Relaxed point defects in SnP2O6 (Pbca)

Each is one defect in a periodic cell, named by the atoms that it adds and removes. Nearby atoms may have rearranged, and its site needn't be the most stable one. Unless it was free, the lattice is the bulk crystal's, which may come from another functional.

One O vacancy (O95P32Sn16), loosely relaxed in r2SCAN+rVV10:
143
Lattice="7.3286 -9.1096 0 -7.3286 -9.1096 0 0 0 -16.1622" pbc="T T T"
O -1.43 -15.021 -16.05
O -2.233 -10.466 -16.134
O 5.106 -10.489 -16.149
O -1.452 -5.927 -16.021
O -0.708 -12.181 -15.146
O -0.691 -3.055 -15.102
O -2.936 -7.642 -14.985
O 4.4 -7.626 -15.031
P 0.834 -11.798 -14.947
P 0.852 -2.68 -14.9
P -1.984 -11.287 -14.782
P 5.35 -11.273 -14.769
O -6.331 -10.301 -14.781
O 0.965 -10.307 -14.841
P 2.858 -7.259 -14.829
P -4.485 -7.231 -14.846
O -4.581 -5.733 -14.763
P -1.653 -15.826 -14.69
P -1.668 -6.734 -14.653
O 2.707 -5.772 -14.701
O -3.146 -12.211 -14.604
O 4.193 -12.2 -14.589
O -0.488 -16.743 -14.506
O -0.49 -7.643 -14.482
O 1.383 -12.619 -13.841
O 1.4 -3.519 -13.806
O -1.641 -10.331 -13.703
O 5.679 -10.288 -13.714
O 2.318 -8.108 -13.738
O -5.042 -8.007 -13.699
O -1.992 -14.861 -13.616
O -1.987 -5.761 -13.58
Sn 3.331 -13.559 -13.139
Sn 0.356 -9.103 -13.137
Sn -6.956 -9.046 -13.119
Sn 3.354 -4.445 -13.122
Sn -0.389 -13.457 -11.088
Sn -3.373 -9.226 -11.125
Sn 3.958 -9.235 -11.127
Sn -0.386 -4.377 -11.098
O 1.592 -14.816 -10.736
O 1.599 -5.733 -10.734
O -1.422 -8.208 -10.553
O 5.898 -8.202 -10.558
O -5.376 -10.44 -10.492
O 1.955 -10.44 -10.475
O -2.305 -12.574 -10.269
O -2.322 -3.493 -10.308
O -4.199 -7.612 -9.943
O 3.133 -7.634 -9.927
O -1.041 -14.944 -9.671
P -5.373 -6.716 -9.714
P 1.961 -6.735 -9.702
O -1.033 -5.844 -9.656
P -0.854 -16.423 -9.521
O 0.49 -12.302 -9.479
P -0.85 -7.323 -9.509
O 0.485 -3.194 -9.502
O 0.703 -16.764 -9.393
P 1.64 -11.354 -9.352
O 0.705 -7.667 -9.371
P 1.631 -2.243 -9.369
O -2.804 -10.276 -9.28
O 4.55 -10.301 -9.304
P -2.877 -11.77 -9.162
P 4.463 -11.796 -9.188
O -4.403 -12.207 -8.964
O 2.934 -12.213 -8.959
O 2.19 -15.074 -8.322
O 2.201 -5.975 -8.316
O -5.943 -10.469 -8.056
O -1.406 -7.767 -8.088
O 5.933 -7.752 -8.095
O 1.398 -10.472 -8.036
O -2.229 -12.231 -7.79
O -2.195 -3.158 -7.831
O -2.943 -6.02 -7.186
O 4.393 -6.017 -7.173
P -4.472 -6.441 -6.97
P 2.865 -6.442 -6.958
O -4.553 -7.938 -6.862
P -1.637 -15.979 -6.782
O 2.789 -7.939 -6.843
P -1.655 -6.882 -6.779
O -0.714 -1.457 -6.761
O -0.495 -15.021 -6.657
O -0.707 -10.557 -6.742
P 0.848 -10.909 -6.616
O -0.502 -5.941 -6.635
P 0.841 -1.803 -6.635
O 1.028 -12.388 -6.463
O 1.026 -3.282 -6.487
P -1.969 -11.479 -6.408
P 5.362 -11.508 -6.446
O -3.131 -10.571 -6.159
O 4.186 -10.612 -6.224
O 2.306 -14.76 -5.841
O 2.308 -5.643 -5.84
O -1.994 -7.79 -5.654
O 5.387 -7.782 -5.652
O -5.912 -10.028 -5.591
O 1.426 -10.024 -5.574
O -1.603 -12.49 -5.386
O -1.602 -3.397 -5.413
Sn 0.376 -13.863 -5.042
Sn -4.001 -8.963 -5.02
Sn 3.368 -9.004 -5.028
Sn 0.379 -4.753 -5.048
Sn -3.335 -13.773 -3.052
Sn -3.344 -4.723 -3.069
Sn 6.92 -9.156 -2.998
Sn -0.335 -9.088 -3.043
O 1.994 -12.465 -2.602
O 1.965 -3.319 -2.572
O 5.074 -10.174 -2.46
O 1.659 -7.865 -2.48
O -1.409 -14.692 -2.368
O -2.287 -10.104 -2.449
O -1.385 -5.602 -2.345
O 0.508 -10.566 -1.709
O -4.175 -6.161 -1.727
O 3.15 -5.982 -1.562
O 0.49 -1.433 -1.634
O 4.61 -12.478 -1.457
O -2.722 -12.427 -1.47
P 1.67 -11.491 -1.534
P -5.354 -7.118 -1.53
P 1.663 -2.356 -1.489
P 4.488 -10.993 -1.354
P -2.845 -10.938 -1.355
O 6.336 -7.892 -1.372
P 1.988 -6.907 -1.395
P -0.812 -15.502 -1.271
O -0.943 -7.905 -1.332
O 2.954 -10.578 -1.216
O -4.39 -10.547 -1.188
P -0.829 -6.411 -1.232
O 0.718 -15.165 -1.132
O 0.711 -6.011 -1.047
O 1.46 -12.278 -0.161
O 1.473 -3.153 -0.121
O -5.104 -7.755 -0.022
O 2.226 -7.729 -0.045

One O vacancy (O95P32Sn16, charge -2), relaxed in r2SCAN+rVV10:
143
Lattice="7.3286 -9.1096 0 -7.3286 -9.1096 0 0 0 -16.1622" pbc="T T T"
O -2.24 -10.46 -16.079
O 4.96 -10.458 -16.147
O -5.073 -7.761 -16.126
O -1.394 -5.918 -16.016
O 4.427 -7.657 -15.157
O -0.841 -3.015 -15.073
P 0.718 -2.674 -15.057
P 2.879 -7.332 -14.975
O -0.854 -12.228 -14.946
P 0.708 -11.884 -14.897
O -2.897 -7.611 -14.937
O 0.919 -1.199 -14.852
P -1.64 -15.829 -14.834
P 5.235 -11.184 -14.761
O 0.87 -10.391 -14.824
P -4.46 -7.23 -14.808
O 2.684 -5.849 -14.842
P -2.069 -11.229 -14.695
O -4.562 -5.732 -14.71
O -0.475 -16.728 -14.552
P -1.629 -6.696 -14.644
O -3.285 -12.079 -14.509
O 4.074 -12.083 -14.473
O -0.454 -7.61 -14.453
O 1.343 -3.597 -14.075
O 2.349 -8.194 -13.886
O -2.026 -14.832 -13.802
O 1.323 -12.689 -13.813
O 5.616 -10.176 -13.742
O -5.01 -8.01 -13.655
O -1.698 -10.247 -13.647
O -1.94 -5.703 -13.585
Sn -6.976 -9.051 -13.183
Sn 0.39 -9.101 -13.158
Sn 3.241 -4.515 -13.248
Sn 3.316 -13.554 -13.101
Sn -0.359 -13.436 -11.071
Sn 3.987 -9.263 -11.078
Sn -3.347 -9.245 -11.051
Sn -0.326 -4.399 -11.03
O 1.635 -14.818 -10.715
O 1.645 -5.752 -10.697
O -1.357 -8.272 -10.503
O 5.949 -8.248 -10.53
O -5.329 -10.477 -10.427
O 1.982 -10.406 -10.413
O -2.25 -12.547 -10.278
O -2.305 -3.551 -10.263
O -4.159 -7.607 -9.902
O 3.202 -7.63 -9.916
O -1.028 -14.962 -9.725
P 2.02 -6.751 -9.664
P -5.326 -6.7 -9.673
O -0.984 -5.9 -9.661
P -0.815 -16.431 -9.518
O 0.512 -12.276 -9.463
P -0.788 -7.375 -9.464
O 0.741 -16.75 -9.372
O 0.777 -7.698 -9.356
O 0.565 -3.235 -9.426
P 1.654 -11.323 -9.291
O 4.609 -10.346 -9.292
P 1.718 -2.285 -9.296
P 4.481 -11.837 -9.152
O -2.761 -10.288 -9.237
P -2.786 -11.785 -9.112
O -4.315 -12.25 -8.921
O 2.943 -12.207 -8.933
O 2.237 -15.043 -8.306
O 2.257 -5.995 -8.287
O 5.963 -7.71 -8.084
O -5.836 -10.521 -7.975
O 1.406 -10.457 -7.984
O -1.304 -7.799 -8.036
O -2.083 -12.255 -7.798
O -2.204 -3.212 -7.797
O -2.896 -6.099 -7.25
O 4.459 -5.936 -7.19
O 2.97 -7.957 -6.851
P 2.961 -6.466 -6.937
P -4.427 -6.393 -6.924
P -1.546 -15.859 -6.808
O -0.389 -14.918 -6.77
O -0.457 -5.833 -6.765
O -0.659 -1.548 -6.814
O -4.695 -7.843 -6.693
P -1.569 -6.853 -6.748
O -0.671 -10.568 -6.623
P 0.889 -1.902 -6.592
P 0.881 -10.879 -6.525
O 1.071 -3.38 -6.483
O 1.123 -12.346 -6.382
P -1.929 -2.437 -6.419
P -1.952 -11.528 -6.331
O 4.248 -10.623 -6.204
O -3.14 -10.723 -6.068
O 2.473 -14.568 -5.854
O 2.375 -5.706 -5.807
O 5.511 -7.598 -5.621
O -5.948 -10.179 -5.477
O 1.489 -9.965 -5.524
O -1.81 -7.634 -5.534
O -1.501 -12.594 -5.383
O -1.562 -3.438 -5.395
Sn 0.395 -4.835 -5.058
Sn 0.464 -13.882 -5.004
Sn 3.529 -9.022 -4.925
Sn -4.789 -8.542 -4.54
Sn 6.902 -8.956 -3.641
Sn -3.27 -13.691 -3.103
Sn -0.51 -9.149 -3.119
Sn -3.364 -4.665 -2.956
O 2.047 -3.255 -2.667
O 1.856 -12.465 -2.558
O 1.618 -7.875 -2.61
O 4.681 -10.359 -2.505
O -1.288 -14.533 -2.445
O -2.383 -10.096 -2.387
O -1.355 -5.499 -2.314
O 0.625 -1.209 -2.041
O 6.287 -7.86 -1.753
O 0.322 -10.603 -1.683
O 3.163 -6.024 -1.699
P 1.619 -2.242 -1.67
O -4.111 -6.145 -1.633
P -0.749 -15.529 -1.471
P 1.47 -11.535 -1.473
P -5.229 -7.2 -1.545
P 1.999 -6.944 -1.526
O -2.716 -12.434 -1.407
O -0.997 -7.865 -1.402
P 4.253 -11.058 -1.295
P -2.89 -10.951 -1.288
P -0.814 -6.386 -1.258
O 0.784 -15.282 -1.238
O 4.401 -12.559 -1.224
O -4.421 -10.599 -1.056
O 0.742 -6.05 -1.091
O 2.718 -10.68 -0.978
O 1.132 -3.059 -0.365
O 2.262 -7.802 -0.19
O 1.173 -12.402 -0.147
O -1.379 -15.104 -0.047

One O vacancy (O95P32Sn16, charge -1, atomic moments summing to 0.5 μB), loosely relaxed in r2SCAN+rVV10:
143
Lattice="7.3286 -9.1096 0 -7.3286 -9.1096 0 0 0 -16.1622" pbc="T T T"
O -2.238 -10.48 -16.092
O 5.105 -10.483 -16.105
O -1.462 -5.954 -16.063
O -1.454 -15.034 -16.023
O -0.715 -12.196 -15.102
O -0.721 -3.091 -15.092
O -2.967 -7.651 -15.028
O 4.367 -7.654 -15.042
P 0.825 -11.81 -14.9
P 2.825 -7.268 -14.856
P 0.821 -2.695 -14.913
O 0.953 -10.32 -14.786
P -4.509 -7.263 -14.838
O 0.943 -1.207 -14.777
P -1.691 -15.859 -14.678
P -1.995 -11.304 -14.744
P 5.33 -11.3 -14.749
P -1.687 -6.749 -14.694
O -4.641 -5.775 -14.717
O 2.695 -5.778 -14.742
O -3.154 -12.231 -14.566
O 4.164 -12.22 -14.577
O -0.524 -16.776 -14.501
O -0.522 -7.667 -14.511
O 1.377 -12.633 -13.797
O 2.267 -8.094 -13.757
O 1.386 -3.534 -13.828
O -1.656 -10.348 -13.663
O 5.661 -10.339 -13.67
O -5.065 -8.1 -13.747
O -2.039 -14.904 -13.599
O -2.018 -5.774 -13.628
Sn 3.321 -13.578 -13.105
Sn -7.012 -9.083 -13.096
Sn 0.333 -9.084 -13.108
Sn 3.322 -4.484 -13.117
Sn -0.307 -13.55 -11.099
Sn -3.323 -9.138 -11.106
Sn 3.979 -9.085 -11.109
Sn -0.352 -4.48 -11.114
O 1.687 -14.963 -10.711
O -5.332 -10.401 -10.615
O 2.05 -10.332 -10.612
O 1.643 -5.767 -10.607
O -1.379 -8.162 -10.468
O 5.949 -8.064 -10.47
O -2.287 -3.546 -10.456
O -2.255 -12.635 -10.396
O 0.555 -12.206 -9.701
O -4.149 -7.704 -9.726
O 3.157 -7.642 -9.724
P -5.311 -6.77 -9.592
O 0.492 -3.133 -9.643
O -0.899 -14.864 -9.489
P 1.677 -11.221 -9.462
O 4.678 -10.327 -9.484
P 1.982 -6.739 -9.538
O -0.994 -5.814 -9.539
P 1.678 -2.23 -9.51
P -0.8 -16.357 -9.377
P 4.499 -11.813 -9.354
O -2.75 -10.339 -9.408
P -0.831 -7.299 -9.392
P -2.841 -11.835 -9.291
O 0.744 -16.766 -9.213
O -4.388 -12.251 -9.171
O 0.712 -7.655 -9.216
O 2.975 -12.164 -9.145
O 2.254 -15.006 -8.28
O -5.834 -10.49 -8.167
O 1.415 -10.434 -8.166
O 2.191 -5.947 -8.17
O -1.443 -7.741 -7.998
O 5.932 -7.71 -7.987
O -2.162 -3.184 -7.992
O -2.274 -12.308 -7.906
O -2.926 -5.965 -7.056
O 4.359 -6.043 -7.022
O -0.657 -1.476 -6.973
O -0.653 -10.781 -6.791
P 2.839 -6.451 -6.806
P -4.489 -6.256 -6.849
P 0.885 -1.826 -6.772
P 0.922 -11.408 -6.66
O 2.693 -7.941 -6.715
P -1.669 -6.872 -6.675
P -1.639 -15.973 -6.639
P 5.391 -11.484 -6.635
O -4.684 -7.722 -6.595
O 1.052 -3.309 -6.615
O -0.524 -14.985 -6.534
P -2.009 -11.514 -6.518
O 4.24 -10.556 -6.47
O -0.489 -5.966 -6.527
O -3.099 -10.48 -6.414
O 2.319 -14.38 -5.876
O -5.903 -10.058 -5.706
O 2.28 -5.637 -5.694
O 1.534 -10.463 -5.609
O -2.016 -7.786 -5.56
O -1.605 -3.337 -5.555
O 5.389 -7.805 -5.54
O -1.91 -12.533 -5.44
Sn 3.226 -9.271 -5.078
Sn -3.968 -9.073 -5.037
Sn 0.366 -4.637 -5.047
Sn 0.301 -13.681 -4.935
Sn -3.346 -13.741 -3.07
Sn -0.323 -9.169 -3.077
Sn 6.977 -9.093 -3.092
Sn -3.35 -4.643 -3.058
O 1.981 -3.273 -2.579
O 2.017 -12.466 -2.539
O -5.684 -7.878 -2.489
O 1.645 -7.9 -2.503
O -2.278 -10.12 -2.407
O 5.044 -10.106 -2.418
O -1.402 -5.596 -2.376
O -1.405 -14.596 -2.31
O 0.507 -10.581 -1.663
O 0.486 -1.399 -1.652
O -4.185 -5.997 -1.586
O 3.142 -6.014 -1.6
O 4.634 -12.438 -1.455
P 1.68 -11.489 -1.478
P 1.651 -2.319 -1.495
O -1 -16.959 -1.424
O -2.752 -12.431 -1.431
O -0.96 -7.915 -1.405
P -5.356 -6.912 -1.416
P 1.979 -6.932 -1.431
P -0.848 -15.476 -1.26
P 4.496 -10.95 -1.332
P -2.859 -10.942 -1.318
P -0.839 -6.425 -1.282
O 0.7 -15.118 -1.068
O 2.948 -10.576 -1.145
O -4.395 -10.531 -1.141
O 0.699 -6.029 -1.093
O 1.457 -12.288 -0.11
O -5.131 -7.729 -0.057
O 2.2 -7.746 -0.069
O 1.433 -3.148 -0.139

One O vacancy (O95P32Sn16, charge +2), loosely relaxed in r2SCAN+rVV10:
143
Lattice="7.3286 -9.1096 0 -7.3286 -9.1096 0 0 0 -16.1622" pbc="T T T"
O -1.465 -15.012 -16.145
O -2.207 -10.472 -16.075
O 5.104 -10.491 -16.131
O -1.416 -5.936 -16.074
O -0.712 -12.193 -15.053
O 4.389 -7.624 -15.09
O -0.72 -3.068 -15.051
O -2.941 -7.632 -15.046
P 0.834 -11.818 -14.888
P -4.485 -7.26 -14.864
P 2.844 -7.255 -14.904
P 0.823 -2.697 -14.861
P -1.671 -15.814 -14.773
O 0.975 -10.326 -14.787
O -4.624 -5.768 -14.761
O 2.7 -5.763 -14.795
P -1.979 -11.278 -14.713
P 5.328 -11.267 -14.749
P -1.664 -6.729 -14.708
O 0.966 -1.208 -14.742
O -0.493 -16.722 -14.604
O 4.161 -12.188 -14.573
O -3.158 -12.183 -14.534
O -0.5 -7.648 -14.513
O 1.395 -12.642 -13.785
O -5.043 -8.085 -13.763
O 2.294 -8.085 -13.803
O 1.378 -3.538 -13.768
O -1.999 -14.842 -13.699
O 5.645 -10.277 -13.691
O -1.636 -10.311 -13.639
O -2.001 -5.746 -13.645
Sn 3.345 -13.588 -13.165
Sn -7.024 -9.011 -13.156
Sn 3.339 -4.505 -13.169
Sn 0.368 -9.062 -13.146
Sn -3.331 -9.079 -11.16
Sn -0.308 -13.622 -11.092
Sn 3.915 -9.098 -11.055
Sn -0.27 -4.508 -11.1
O 1.627 -15.017 -10.737
O -5.304 -10.365 -10.631
O 1.655 -5.806 -10.568
O -1.413 -8.084 -10.497
O -2.182 -3.52 -10.486
O -2.221 -12.637 -10.44
O 1.934 -10.374 -10.373
O 5.857 -8.12 -10.421
O -4.191 -7.727 -9.717
O 0.545 -3.129 -9.675
O 3.116 -7.699 -9.629
P -5.369 -6.814 -9.607
O -0.957 -14.907 -9.48
O 0.564 -12.395 -9.544
O -2.693 -10.306 -9.501
P 1.949 -6.777 -9.484
O -0.977 -5.765 -9.518
P 1.712 -2.202 -9.533
P -0.851 -16.4 -9.362
P 4.551 -11.854 -9.369
P -2.802 -11.795 -9.365
P 1.712 -11.448 -9.378
O 4.61 -10.359 -9.45
P -0.874 -7.257 -9.39
O 0.687 -16.816 -9.229
O 3.035 -12.334 -9.217
O -4.335 -12.208 -9.193
O 0.658 -7.662 -9.162
O 2.169 -15.032 -8.301
O -5.824 -10.488 -8.179
O 2.16 -5.969 -8.117
O -2.185 -12.221 -7.966
O -1.541 -7.684 -8.017
O -2.153 -3.191 -7.979
O 1.582 -10.807 -7.918
O 5.913 -7.723 -7.938
O -3.022 -5.926 -7.029
O -0.658 -1.456 -6.986
P -4.579 -6.207 -6.856
O 4.334 -6.058 -6.949
O -0.632 -10.598 -6.84
P 0.889 -1.824 -6.788
P -1.755 -6.845 -6.673
P 2.791 -6.442 -6.749
P -1.7 -16.028 -6.598
P 5.401 -11.463 -6.638
P -1.988 -11.425 -6.597
O 2.663 -7.941 -6.628
O 1.026 -3.31 -6.627
P 0.859 -11.188 -6.541
O 4.234 -10.534 -6.474
O -4.817 -7.632 -6.473
O -0.577 -5.941 -6.499
O -0.561 -15.07 -6.381
O -3.107 -10.459 -6.43
O 2.198 -14.235 -5.981
O -5.895 -10.061 -5.719
O -2.105 -7.791 -5.585
O 2.244 -5.623 -5.641
O -1.729 -12.45 -5.54
O 1.557 -10.402 -5.459
O 5.315 -7.891 -5.514
O -1.619 -3.294 -5.533
Sn 0.268 -13.55 -5.14
Sn 3.404 -9.188 -5.06
Sn -4.009 -9.048 -5
Sn 0.303 -4.601 -5.039
Sn -3.355 -13.687 -3.024
Sn -0.347 -9.167 -3.041
Sn 7.007 -9.184 -3.031
Sn -3.328 -4.666 -3.042
O 1.684 -7.914 -2.56
O -1.319 -14.62 -2.46
O 1.975 -12.512 -2.549
O -5.674 -7.917 -2.518
O 2.004 -3.328 -2.518
O -2.292 -10.126 -2.391
O 5.031 -10.128 -2.443
O -1.394 -5.607 -2.397
O 0.492 -10.603 -1.668
O 3.178 -6.024 -1.658
O -4.155 -6.046 -1.622
O 0.498 -1.45 -1.609
O -0.995 -16.967 -1.485
P 1.657 -11.522 -1.485
P 2.006 -6.941 -1.485
O -2.691 -3.351 -1.465
O -2.709 -12.442 -1.395
O -0.937 -7.913 -1.391
P -5.333 -6.949 -1.441
P 1.673 -2.364 -1.435
P -0.818 -15.481 -1.349
P 4.482 -10.972 -1.343
P -2.84 -10.949 -1.284
P -0.813 -6.42 -1.296
O 2.937 -10.611 -1.175
O 0.732 -6.03 -1.159
O 0.726 -15.142 -1.122
O -4.383 -10.568 -1.098
O 1.442 -12.304 -0.107
O -5.111 -7.745 -0.077
O 2.226 -7.739 -0.119
O 1.445 -3.173 -0.079

One O vacancy (O95P32Sn16, charge +1, atomic moments summing to 0.7 μB), loosely relaxed in r2SCAN+rVV10:
143
Lattice="7.3286 -9.1096 0 -7.3286 -9.1096 0 0 0 -16.1622" pbc="T T T"
O -2.231 -10.45 -16.13
O -1.404 -5.925 -16.068
O -0.728 -12.192 -15.169
O 4.416 -7.617 -15.167
O -2.925 -7.637 -15.058
O -0.731 -3.063 -15.143
P 0.819 -11.816 -15.015
P 2.871 -7.274 -14.955
O 0.961 -10.324 -14.917
P -4.474 -7.271 -14.885
P 0.814 -2.702 -14.935
P -1.647 -15.802 -14.848
P -1.986 -11.282 -14.784
P 5.308 -11.278 -14.831
O -4.622 -5.782 -14.779
O 2.702 -5.787 -14.829
O 0.962 -1.214 -14.807
O -0.468 -16.711 -14.684
P -1.657 -6.727 -14.702
O -3.163 -12.186 -14.599
O 4.157 -12.213 -14.638
O -0.489 -7.639 -14.498
O 1.383 -12.634 -13.913
O 2.343 -8.129 -13.863
O 1.364 -3.552 -13.851
O -1.976 -14.84 -13.768
O 5.623 -10.274 -13.786
O -5.035 -8.107 -13.795
O -1.621 -10.336 -13.702
O -2.01 -5.748 -13.646
Sn 3.319 -13.567 -13.19
Sn 0.401 -9.112 -13.208
Sn -7.04 -9.014 -13.226
Sn 3.333 -4.501 -13.213
Sn -3.326 -9.127 -11.105
Sn -0.294 -4.469 -11.084
Sn -0.303 -13.609 -11.047
Sn 3.896 -9.158 -10.973
O 1.619 -15.052 -10.714
O -5.302 -10.407 -10.552
O 1.638 -5.813 -10.551
O -1.404 -8.123 -10.452
O 5.842 -8.178 -10.356
O -2.187 -3.477 -10.353
O -2.226 -12.657 -10.346
O 1.888 -10.433 -10.264
O -4.195 -7.75 -9.667
O 3.101 -7.707 -9.617
P -5.376 -6.843 -9.585
O 0.549 -3.161 -9.573
O -0.962 -14.943 -9.483
P 1.943 -6.773 -9.465
O -1.002 -5.779 -9.516
O 0.561 -12.466 -9.387
O -2.692 -10.327 -9.404
P -0.877 -7.263 -9.366
P 1.706 -2.226 -9.442
P -0.853 -16.43 -9.332
P -2.811 -11.815 -9.279
P 1.698 -11.5 -9.262
O 4.545 -10.343 -9.296
O 0.684 -16.847 -9.202
P 4.54 -11.84 -9.227
O 3.028 -12.359 -9.071
O -4.336 -12.227 -9.081
O 0.655 -7.655 -9.115
O 2.137 -15.045 -8.279
O -5.826 -10.486 -8.101
O 2.177 -5.958 -8.107
O -1.547 -7.682 -7.984
O -2.181 -12.243 -7.874
O 5.938 -7.704 -7.88
O 1.576 -10.833 -7.795
O -2.155 -3.17 -7.842
O 4.36 -5.999 -6.956
O -3.041 -5.913 -7.029
O -0.642 -1.436 -6.873
O -0.657 -10.593 -6.762
P -4.591 -6.193 -6.846
P -1.764 -6.823 -6.659
P 2.818 -6.432 -6.744
P 0.904 -1.814 -6.7
P -1.677 -15.951 -6.582
O 2.738 -7.926 -6.621
P -2.006 -11.438 -6.52
P 5.415 -11.437 -6.502
O -0.598 -5.909 -6.484
O 1.044 -3.297 -6.531
O -0.53 -14.972 -6.423
P 0.832 -11.107 -6.439
O -4.846 -7.592 -6.402
O -3.126 -10.495 -6.314
O 4.259 -10.511 -6.306
O 2.202 -14.185 -5.988
O -5.865 -10.048 -5.642
O -2.127 -7.751 -5.561
O 2.269 -5.622 -5.631
O -1.695 -12.464 -5.466
O 1.463 -10.304 -5.364
O 5.377 -7.753 -5.45
O -1.579 -3.277 -5.412
Sn 0.313 -13.477 -5.262
Sn 0.327 -4.627 -4.97
Sn 3.449 -9.075 -4.907
Sn -4.022 -9.002 -4.905
Sn -3.349 -13.682 -3.091
Sn 7.012 -9.166 -3.115
Sn -0.367 -9.101 -3.095
Sn -3.299 -4.726 -3.102
O 1.938 -12.537 -2.687
O -5.64 -7.901 -2.554
O 1.65 -7.873 -2.599
O 2.002 -3.302 -2.591
O -1.258 -14.571 -2.527
O 5.052 -10.164 -2.518
O -2.306 -10.103 -2.448
O -1.386 -5.629 -2.395
O 0.477 -10.61 -1.818
O 3.176 -6.012 -1.7
O 0.491 -1.439 -1.672
O -1.001 -16.934 -1.576
P 1.63 -11.541 -1.624
O -4.13 -6.044 -1.631
O -2.717 -12.422 -1.456
P -5.309 -6.95 -1.462
P 2.005 -6.924 -1.512
O -2.711 -3.378 -1.546
P 1.663 -2.35 -1.5
P -0.795 -15.454 -1.42
P 4.47 -10.999 -1.436
O -0.919 -7.916 -1.369
P -2.852 -10.932 -1.341
O 2.917 -10.637 -1.321
P -0.804 -6.422 -1.28
O -4.395 -10.551 -1.161
O 0.737 -6.015 -1.151
O 0.751 -15.148 -1.144
O 1.415 -12.312 -0.242
O 2.242 -7.753 -0.171
O 1.441 -3.174 -0.154
O -1.455 -14.99 -0.056
O 5.055 -10.509 -0.052
O -5.086 -7.759 -0.107

One O vacancy (O95P32Sn16, charge -3, atomic moments summing to 0.5 μB), relaxed in r2SCAN+rVV10:
143
Lattice="7.3286 -9.1096 0 -7.3286 -9.1096 0 0 0 -16.1622" pbc="T T T"
O 2.259 -7.809 -16.115
O -4.952 -7.582 -16.079
O -1.429 -15.184 -15.976
O -1.4 -5.905 -15.823
O -0.808 -3.011 -15.44
O -0.868 -12.239 -15.164
P 0.739 -2.696 -15.199
P 0.672 -11.8 -15.1
P 5.252 -11.248 -14.996
O 0.74 -10.298 -15.011
O 0.915 -1.211 -15.037
P -2.137 -11.3 -14.93
O -3.319 -12.21 -14.793
O 4.114 -12.208 -14.817
O 4.374 -7.674 -14.823
O -2.903 -7.546 -14.684
P 2.815 -7.381 -14.699
P -1.688 -15.83 -14.565
P -4.481 -7.252 -14.627
O 2.582 -5.91 -14.519
P -1.647 -6.608 -14.422
O 2.631 -14.908 -14.329
O -0.537 -16.723 -14.217
O -0.486 -7.519 -14.15
O 1.23 -3.554 -14.083
O 1.317 -12.557 -13.997
O -1.841 -10.323 -13.851
O 5.632 -10.39 -13.84
O 2.264 -8.301 -13.666
O -5.056 -8.232 -13.664
O -2.074 -14.766 -13.598
O -1.979 -5.555 -13.428
Sn -6.991 -9.294 -13.201
Sn 0.251 -9.276 -13.158
Sn 3.196 -4.34 -13.216
Sn 3.297 -13.3 -13.137
Sn -0.384 -13.396 -11.101
Sn 3.965 -9.422 -11.075
O 1.613 -14.841 -10.954
Sn -3.391 -9.43 -11.042
Sn -0.339 -4.194 -10.972
O 1.648 -5.666 -10.878
O -1.405 -8.304 -10.68
O 5.938 -8.342 -10.674
O 1.921 -10.449 -10.328
O -2.297 -12.633 -10.189
O -5.341 -10.487 -10.217
O -4.16 -7.624 -10.181
O 3.183 -7.613 -10.212
O -2.345 -3.508 -10.109
O -1.044 -15.038 -9.914
P -5.319 -6.714 -9.904
P 2.015 -6.728 -9.905
O -1.017 -5.905 -9.914
P -0.803 -16.5 -9.691
P -0.809 -7.372 -9.686
O 0.755 -16.786 -9.601
O 0.766 -7.68 -9.646
O 0.507 -12.379 -9.411
P 1.587 -11.363 -9.201
O -2.699 -10.339 -9.185
O 4.534 -10.308 -9.154
O 0.589 -3.265 -9.234
P 1.724 -2.292 -9.072
P -2.764 -11.834 -9.014
P 4.427 -11.802 -8.995
O 2.894 -12.182 -8.774
O -4.292 -12.252 -8.739
O 2.264 -15.047 -8.569
O 2.267 -6.042 -8.497
O -1.255 -7.762 -8.234
O 6.01 -7.773 -8.247
O 1.229 -10.485 -7.931
O -5.833 -10.533 -7.766
O -2.005 -12.311 -7.739
O -2.264 -3.179 -7.648
O -2.904 -6.112 -7.427
O 4.466 -6.018 -7.376
O 2.957 -8.025 -7.072
P -4.454 -6.469 -7.144
P 2.96 -6.532 -7.149
P -1.544 -15.946 -6.957
O -4.718 -7.893 -6.967
O -0.489 -5.733 -6.985
O -0.399 -14.995 -6.876
P -1.559 -6.808 -6.946
O -0.677 -1.574 -6.671
P 0.806 -10.863 -6.419
O -0.755 -10.623 -6.413
P 0.888 -1.874 -6.358
O 1.091 -3.359 -6.279
P -1.934 -2.443 -6.261
O 2.428 -14.55 -6.156
O 1.132 -12.306 -6.235
P -1.994 -11.675 -6.216
O -3.233 -10.955 -5.968
O 4.248 -10.635 -5.977
O 2.365 -5.779 -6.019
O 5.486 -7.713 -5.801
O -1.682 -7.608 -5.731
O 1.434 -9.873 -5.507
O -1.505 -12.773 -5.325
O -1.559 -3.484 -5.276
O -6.031 -10.127 -5.244
Sn 0.566 -14.054 -5.09
Sn 0.371 -4.995 -5.146
Sn 3.483 -8.868 -4.998
Sn -0.018 -18.128 -3.517
Sn -4.639 -7.781 -3.538
Sn -3.211 -14.02 -3.084
Sn -0.489 -8.908 -3.127
Sn -3.302 -4.721 -2.999
O 1.916 -12.413 -2.731
O 2.068 -3.57 -2.748
O -2.298 -10.069 -2.588
O 4.624 -9.718 -2.516
O 1.673 -7.809 -2.397
O -1.318 -14.85 -2.263
O -1.316 -5.477 -2.118
O 0.531 -1.595 -2.12
O 0.372 -10.534 -1.917
P 1.663 -2.5 -1.808
O -2.596 -12.457 -1.704
O 4.675 -12.172 -1.699
P 1.521 -11.459 -1.673
P -2.844 -10.986 -1.566
P 4.317 -10.735 -1.508
O -4.399 -10.696 -1.422
O 3.187 -5.985 -1.388
O -0.627 -17.121 -1.296
P 2.023 -6.915 -1.275
P -5.108 -6.625 -1.283
P -0.678 -15.649 -1.173
O -0.984 -7.854 -1.215
O 2.748 -10.607 -1.15
P -0.801 -6.373 -1.06
O -4.122 -5.475 -1.074
O 0.77 -15.047 -0.896
O 0.751 -6.045 -0.839
O 1.378 -3.198 -0.382
O 1.183 -12.291 -0.333
O -2.298 -10.512 -0.139
O 4.945 -10.318 -0.075
